Relaxed surfaces of CuRh2Se4 (Fd-3m)

Miller indices refer to the conventional cell with roughly a = 10.3 Å. A slab's termination, or an adsorbate's site, needn't be the most stable one. Unless it was free, the lattice is the bulk crystal's, which may come from another functional.

A (100) slab (8 Cu, 16 Rh and 32 Se atoms), relaxed in r2SCAN with the first 26 atoms held:
56
Lattice="7.2848 0 0 0 14.5697 0 0 0 24.6423" pbc="T T F"
Se 3.642 0.13 10.941
Se 3.642 3.512 10.941
Se 3.642 7.415 10.941
Se 3.642 10.797 10.941
Rh 1.821 1.821 11.033
Rh 5.464 1.821 11.033
Rh 1.821 9.106 11.033
Rh 5.464 9.106 11.033
Se 0 0.13 11.125
Se 0 3.512 11.125
Se 0 7.415 11.125
Se 0 10.797 11.125
Cu 3.642 5.464 12.321
Cu 3.642 12.748 12.321
Se 1.691 1.821 13.517
Se 5.594 1.821 13.517
Se 1.691 9.106 13.517
Se 5.594 9.106 13.517
Rh 0 0 13.609
Rh 0 3.642 13.609
Rh 0 7.285 13.609
Rh 0 10.927 13.609
Se 1.691 5.464 13.701
Se 5.594 5.464 13.701
Se 1.691 12.748 13.701
Se 5.594 12.748 13.701
Cu 0 1.821 7.784
Se 1.963 5.498 8.361
Se 5.321 5.498 8.361
Se 1.963 12.714 8.361
Se 5.321 12.714 8.361
Se 2.081 1.821 8.49
Se 5.204 1.821 8.49
Se 1.956 9.106 8.495
Se 5.329 9.106 8.495
Rh 3.642 3.772 8.595
Rh 3.642 7.279 8.628
Rh 3.642 10.933 8.628
Rh 3.642 14.44 8.595
Cu 0 5.48 9.721
Cu 0 12.732 9.721
Cu 3.642 1.821 14.94
Cu 3.642 9.106 14.895
Cu 0 1.821 15.527
Rh 1.884 5.495 16.015
Rh 5.401 5.495 16.015
Rh 1.884 12.717 16.015
Rh 5.401 12.717 16.015
Se 0 7.164 16.139
Se 0 11.048 16.139
Se 3.642 7.153 16.25
Se 3.642 11.059 16.25
Se 3.642 3.805 16.267
Se 3.642 14.407 16.267
Se 0 3.919 16.451
Se 0 14.293 16.451

A (100) slab (4 Cu, 8 Rh and 16 Se atoms), relaxed in r2SCAN with the first 14 atoms held:
28
Lattice="7.2848 0 0 0 7.2848 0 0 0 23.4464" pbc="T T F"
Se 1.821 1.951 9.746
Se 1.821 5.334 9.746
Rh 0 3.642 9.837
Rh 3.642 3.642 9.837
Se 5.464 1.951 9.929
Se 5.464 5.334 9.929
Cu 1.821 0 11.125
Se 3.772 3.642 12.321
Se 7.155 3.642 12.321
Rh 5.464 1.821 12.413
Rh 5.464 5.464 12.413
Se 3.772 0 12.505
Se 7.155 0 12.505
Cu 1.821 3.642 13.701
Se 0.144 0 7.161
Se 3.499 0 7.161
Se 0.164 3.642 7.303
Se 3.478 3.642 7.303
Rh 1.821 1.773 7.435
Rh 1.821 5.512 7.435
Cu 5.464 0 8.51
Rh 0.102 0 14.854
Rh 3.54 0 14.854
Se 5.464 1.572 14.967
Se 5.464 5.713 14.967
Se 1.821 1.69 15.073
Se 1.821 5.595 15.073
Cu 5.464 3.642 15.703

A (311) slab (8 Cu, 16 Rh and 32 Se atoms), relaxed in r2SCAN with the first 22 atoms held:
56
Lattice="7.2848 0 0 -3.6424 12.0805 0 0 0 26.7651" pbc="T T F"
Rh 1.821 2.746 11.136
Rh 0 8.786 11.136
Rh 3.642 8.786 11.136
Cu 5.464 0.549 11.524
Se -1.821 10.355 11.774
Se 1.821 10.276 11.94
Se 0.13 4.354 11.996
Se 3.512 4.354 11.996
Rh 1.821 6.04 12.689
Se 1.821 1.804 13.438
Se 0.13 7.727 13.383
Se 3.512 7.727 13.383
Se 5.464 1.726 13.604
Cu -1.821 11.531 13.854
Rh 0 3.295 14.242
Rh 3.642 3.295 14.242
Rh 1.821 9.335 14.242
Cu -1.821 7.138 14.631
Se 1.821 4.864 14.88
Se 5.464 4.785 15.046
Se 0.13 10.943 15.102
Se 3.512 10.943 15.102
Se 5.46 0.833 7.267
Se 4.888 5.85 7.321
Se 1.799 0.757 7.417
Rh -0.021 2.258 8.12
Cu 1.636 10.771 8.132
Rh 3.652 2.204 8.18
Rh -2.245 7.955 8.35
Cu 3.014 6.077 8.703
Se 1.885 3.834 8.784
Se 5.433 3.784 8.78
Se -0.362 9.706 8.789
Se 3.694 9.924 8.874
Rh -1.866 11.578 9.608
Se 3.488 1.122 10.289
Se 0.131 1.194 10.257
Se 1.868 7.204 10.471
Se -1.816 7.252 10.534
Cu 5.461 4.886 10.848
Rh 5.463 0.53 15.787
Se -0.184 2.266 16.532
Se 3.841 2.286 16.553
Se 1.78 8.392 16.584
Se -1.883 8.278 16.657
Cu 1.956 6.052 16.899
Rh 3.626 9.917 17.24
Cu 1.83 1.344 17.271
Rh 5.509 4.085 17.337
Rh -0.101 9.837 17.356
Se 1.782 11.376 17.98
Se 0.18 5.212 18.205
Se -1.924 11.328 18.217
Se 3.755 5.467 18.306
Rh -1.526 6.775 18.474
Se -0.52 8.608 19.455

A (110) slab (6 Cu, 12 Rh and 24 Se atoms), relaxed in r2SCAN with the first 14 atoms held:
42
Lattice="7.2848 0 0 0 10.3023 0 0 0 23.576" pbc="T T F"
Se 5.464 0.092 10.812
Se 1.821 10.21 10.812
Rh 5.464 2.576 10.942
Rh 1.821 7.727 10.942
Se 5.464 5.059 11.072
Se 1.821 5.243 11.072
Cu 1.821 1.288 12.764
Se 3.772 2.667 12.764
Se 7.155 2.667 12.764
Rh 0 5.151 12.764
Rh 3.642 5.151 12.764
Se 0.13 7.635 12.764
Se 3.512 7.635 12.764
Cu 5.464 9.015 12.764
Se 6.051 5.024 7.161
Se 1.243 5.277 7.161
Se 5.445 0.205 7.375
Se 1.839 10.097 7.376
Rh 5.648 2.645 7.511
Rh 1.645 7.656 7.506
Rh 0.001 0.001 9.12
Se 3.818 2.504 9.069
Cu 1.855 3.954 9.057
Cu 5.439 6.349 9.056
Se 3.47 7.795 9.069
Rh 3.643 10.301 9.129
Se 7.24 2.45 9.217
Se 0.051 7.855 9.213
Se 5.466 5.007 14.461
Se 1.82 5.301 14.46
Se 5.649 0.064 14.624
Se 2.003 10.245 14.634
Rh 5.464 2.489 14.673
Rh 1.828 7.817 14.67
Cu 1.883 3.444 15.842
Cu 5.525 6.867 15.839
Rh 3.844 0.103 16.075
Rh 0.189 10.216 16.081
Se 7.244 2.286 16.438
Se 3.603 8.033 16.435
Se 3.823 2.473 16.595
Se 0.184 7.845 16.59

A (111) slab (8 Cu, 16 Rh and 32 Se atoms), relaxed in r2SCAN:
56
Lattice="7.2848 0 0 0 12.6177 0 0 0 26.2361" pbc="T T F"
Rh 5.464 3.128 7.372
Cu 1.821 5.263 8.4
Se 0.184 10.413 8.625
Se 3.458 10.413 8.625
Cu 5.464 11.503 8.592
Se 5.464 1.198 8.738
Se 3.799 4.101 8.742
Se 7.128 4.101 8.742
Se 1.821 7.52 8.663
Se 5.464 7.365 8.815
Se 1.821 1.038 8.852
Rh 0.029 8.44 10.133
Rh 3.613 8.44 10.133
Rh 0.006 2.075 10.222
Rh 3.636 2.075 10.222
Rh 5.464 5.285 10.194
Rh 1.821 11.51 10.165
Se 5.464 3.16 11.528
Se 5.464 9.326 11.525
Se 1.821 9.447 11.51
Se 0.139 0.036 11.575
Se 3.503 0.036 11.575
Se 1.821 2.989 11.598
Se 3.768 6.416 11.559
Se 7.16 6.416 11.559
Cu 1.821 5.263 12.337
Cu 5.464 11.556 12.366
Rh 1.821 1.014 13.141
Rh 5.464 7.398 13.095
Cu 5.464 3.149 13.899
Cu 1.821 9.473 13.87
Se 5.464 5.423 14.638
Se 0.125 1.995 14.677
Se 3.517 1.995 14.677
Se 1.821 5.252 14.708
Se 3.781 8.376 14.662
Se 7.146 8.376 14.662
Se 5.464 11.583 14.726
Se 1.821 11.703 14.711
Rh 1.821 3.126 16.042
Rh 3.649 6.337 16.014
Rh 7.278 6.337 16.014
Rh 5.464 9.52 16.071
Rh 3.672 12.589 16.103
Rh 7.256 12.589 16.103
Se 1.821 1.047 17.421
Se 5.464 7.373 17.384
Se 0.157 4.311 17.494
Se 3.485 4.311 17.494
Se 1.821 7.214 17.498
Se 5.464 0.892 17.573
Cu 1.821 9.526 17.644
Se 3.827 10.617 17.611
Se 7.101 10.617 17.611
Cu 5.464 3.149 17.836
Rh 1.821 5.284 18.864

A (310) slab (14 Cu, 28 Rh and 56 Se atoms), relaxed in r2SCAN with the first 34 atoms held:
98
Lattice="10.3023 0 0 0 16.2894 0 0 0 25.7426" pbc="T T F"
Rh 0 1.629 11.242
Se 2.484 1.745 11.184
Rh 5.151 9.774 11.242
Se 2.667 9.89 11.184
Se 7.819 1.513 11.3
Se 7.635 9.657 11.3
Se 0.092 4.014 11.941
Se 5.059 12.159 11.941
Cu 3.863 0 12.057
Rh 2.576 4.072 12.057
Cu 1.288 8.145 12.057
Rh 2.576 12.217 12.057
Se 5.059 4.13 12.173
Se 0.092 12.275 12.173
Se 7.635 6.632 12.813
Se 7.819 14.777 12.813
Se 2.667 6.4 12.929
Rh 5.151 6.516 12.871
Se 2.484 14.544 12.929
Rh 0 14.66 12.871
Se 10.21 0.756 13.57
Se 5.243 8.901 13.57
Rh 7.727 0.814 13.686
Cu 9.015 4.887 13.686
Rh 7.727 8.959 13.686
Cu 6.439 13.032 13.686
Se 5.243 0.873 13.802
Se 10.21 9.017 13.802
Se 2.667 3.374 14.442
Se 2.484 11.519 14.442
Rh 5.151 3.258 14.5
Rh 0 11.403 14.5
Se 7.635 3.142 14.558
Se 7.819 11.286 14.558
Se 7.378 0.683 6.982
Se 5.491 13.943 7.285
Se 9.996 6.218 7.428
Se 2.717 8.233 7.778
Rh 7.627 14.808 7.838
Se 2.874 0.177 7.912
Se 8.294 7.833 7.972
Rh 5.283 16.253 8.156
Rh 0.371 8.458 8.282
Se 10.299 10.794 8.611
Cu 8.825 0.812 8.837
Se 5.077 2.336 8.799
Se 0.147 2.58 8.809
Rh 2.662 2.37 8.926
Rh 2.383 10.375 8.857
Se 4.919 10.604 8.876
Cu 1.696 14.895 9.148
Cu 3.633 6.699 9.184
Se 2.451 4.775 9.63
Se 7.797 4.956 9.616
Rh 10.25 4.982 9.628
Se 2.658 12.809 9.598
Rh 5.126 12.974 9.593
Se 7.602 13.104 9.565
Rh 7.834 7.292 10.395
Se 10.265 7.295 10.385
Se 5.217 15.331 10.372
Se 10.188 15.542 10.443
Cu 6.451 3.274 10.489
Cu 9.031 11.387 10.483
Rh 7.609 15.386 10.488
Se 5.336 7.396 10.56
Se 5.023 5.638 15.184
Se 0.143 13.823 15.16
Cu 1.272 1.651 15.298
Rh 2.52 5.701 15.315
Cu 3.899 9.784 15.302
Se 0.079 5.815 15.411
Rh 2.659 13.909 15.377
Se 5.101 13.887 15.378
Se 7.603 0.139 16.101
Rh 10.27 8.151 16.13
Se 7.787 8.368 16.143
Rh 5.119 16.23 16.135
Se 2.434 8.042 16.169
Se 2.652 16.244 16.153
Cu 6.763 6.303 16.561
Cu 8.754 14.49 16.572
Cu 1.45 12.05 16.687
Rh 7.776 2.521 16.815
Se 5.267 2.347 16.862
Rh 7.519 10.823 16.903
Se 10.209 2.566 17.023
Se 10.063 10.514 17.014
Se 5.146 10.441 17.167
Rh 5.497 12.798 17.5
Rh 0.015 4.933 17.601
Se 2.503 5.064 17.742
Se 7.881 4.74 17.831
Se 3.087 13.344 17.876
Se 7.848 12.977 17.994
Se 4.985 15.087 18.319
Rh 2.507 7.315 18.409
Se 0.16 7.262 18.487
